Relaxed structures from a DFT study of 4H-SiC (P63mc) with Al on 2.78% of the Si sites (1.3×10²¹ cm⁻³); periodic array of neutral dopants, site beside 4 C (hexagonal), at the undoped r2SCAN lattice

They can include metastable forms, forms that only their symmetry keeps from distorting, and reference structures, such as a clean host or a free molecule. Many lattices were held, and may come from another functional.

A doped cell (1 Al, 36 C and 35 Si atoms), relaxed in r2SCAN on the undoped crystal's lattice:
72
Lattice="9.2335 0 0 -4.6167 7.9964 0 0 0 10.0772" pbc="T T T"
Al 0 0 0.001
Si 4.617 2.665 0.002
C 3.076 -0.001 1.889
C 6.158 -0.001 1.889
C -1.537 2.664 1.889
C 1.537 2.664 1.889
C 4.617 2.665 1.889
C -3.078 5.333 1.889
C 0 5.331 1.884
C 3.078 5.333 1.889
C 0 0 1.97
Si 0 1.766 2.531
Si 3.076 1.776 2.519
Si 6.157 1.776 2.519
Si -1.54 4.442 2.516
Si 1.54 4.442 2.516
Si 4.617 4.444 2.519
Si -3.088 7.114 2.531
Si 0 7.109 2.516
Si 3.088 7.114 2.531
C 0 1.786 4.426
C 3.078 1.777 4.414
C 6.156 1.777 4.414
C -1.538 4.443 4.408
C 1.538 4.443 4.408
C 4.617 4.443 4.414
C -3.07 7.104 4.426
C 0 7.107 4.408
C 3.07 7.104 4.426
Si 0 0 5.041
Si -1.538 2.668 5.039
Si 1.538 2.668 5.039
Si 4.617 2.665 5.039
Si -3.075 5.33 5.039
Si 0 5.331 5.035
Si 3.075 5.33 5.039
Si -1.537 7.994 5.039
Si 1.537 7.994 5.039
C 0 0 6.932
C -1.54 2.671 6.92
C 1.54 2.671 6.92
C 4.617 2.665 6.929
C -3.074 5.327 6.92
C 0 5.331 6.923
C 3.074 5.327 6.92
C -1.534 7.995 6.92
C 1.534 7.995 6.92
Si 1.55 0.895 7.564
Si 4.617 0.888 7.563
Si 7.683 0.895 7.564
Si 0 3.553 7.556
Si 3.077 3.554 7.563
Si 6.156 3.554 7.563
Si -1.54 6.22 7.556
Si 1.54 6.22 7.556
Si 4.617 6.206 7.564
C 1.611 0.93 9.417
C 7.622 0.93 9.417
C 0 3.553 9.449
C 4.617 6.136 9.417
C -1.539 6.22 9.449
C 1.539 6.22 9.449
C 4.617 0.886 9.455
C 3.076 3.555 9.455
C 6.158 3.555 9.455
Si 3.073 0.006 10.075
Si 6.161 0.006 10.075
Si 1.542 2.658 10.075
Si 7.692 2.658 10.075
Si 0 5.331 10.074
Si 3.085 5.332 10.075
Si 6.148 5.332 10.075

A doped cell (1 Al, 36 C and 35 Si atoms), relaxed in r2SCAN on the undoped crystal's lattice:
72
Lattice="9.2335 0 0 -4.6167 7.9964 0 0 0 10.0772" pbc="T T T"
Si 0.009 0.004 0.009
Si 3.078 0.002 0.005
Si 6.148 0.004 0.009
Si -1.538 2.663 0.006
Si 1.542 2.664 0.005
Si 4.615 2.664 0.005
Si -3.079 5.332 0.007
Si 0.003 5.332 0.006
Si 3.079 5.321 0.009
C 0.069 0.039 1.86
C 6.088 0.039 1.86
C -1.538 2.665 1.892
C 1.538 2.666 1.891
C 4.618 2.666 1.891
C -3.077 5.331 1.892
C 0.001 5.331 1.892
C 3.078 5.251 1.86
C -1.538 7.995 1.891
Si 0.005 1.769 2.521
Si 3.078 1.777 2.521
Si 6.152 1.769 2.52
Si -1.538 4.442 2.524
Si 1.548 4.442 2.52
Si 4.609 4.442 2.52
Si -3.082 7.115 2.521
Si 0.005 7.115 2.52
Al 3.079 7.107 2.535
C 0.001 1.774 4.417
C 3.079 1.777 4.415
C 6.156 1.775 4.416
C -1.538 4.442 4.417
C 1.541 4.443 4.417
C 4.615 4.443 4.416
C -3.079 7.108 4.417
C 0.003 7.109 4.417
C 3.079 7.107 4.503
Si 1.538 2.666 5.038
Si 4.619 2.666 5.038
Si 7.695 2.662 5.04
Si 0.003 5.332 5.039
Si 6.154 5.332 5.039
Si -1.538 7.995 5.038
Si 3.079 5.341 5.055
Si 1.549 7.991 5.055
Si 4.608 7.991 5.055
C 0.008 0.004 6.943
C 6.149 0.004 6.943
C -1.538 2.665 6.929
C 1.539 2.665 6.924
C 4.618 2.665 6.924
C -3.077 5.331 6.929
C 0.001 5.331 6.929
C 3.079 5.322 6.943
C -1.538 7.995 6.924
Si 1.544 0.891 7.561
Si 4.613 0.891 7.561
Si 7.695 0.888 7.567
Si 3.079 3.548 7.561
Si 0.001 3.554 7.56
Si 6.156 3.553 7.56
Si -1.538 6.219 7.56
Si 1.54 6.219 7.567
Si 4.617 6.219 7.567
C 1.548 0.893 9.444
C 4.609 0.893 9.444
C 3.079 3.544 9.444
C 7.695 0.889 9.458
C 0.001 3.553 9.455
C 6.156 3.554 9.455
C -1.538 6.219 9.455
C 1.539 6.218 9.458
C 4.618 6.219 9.458
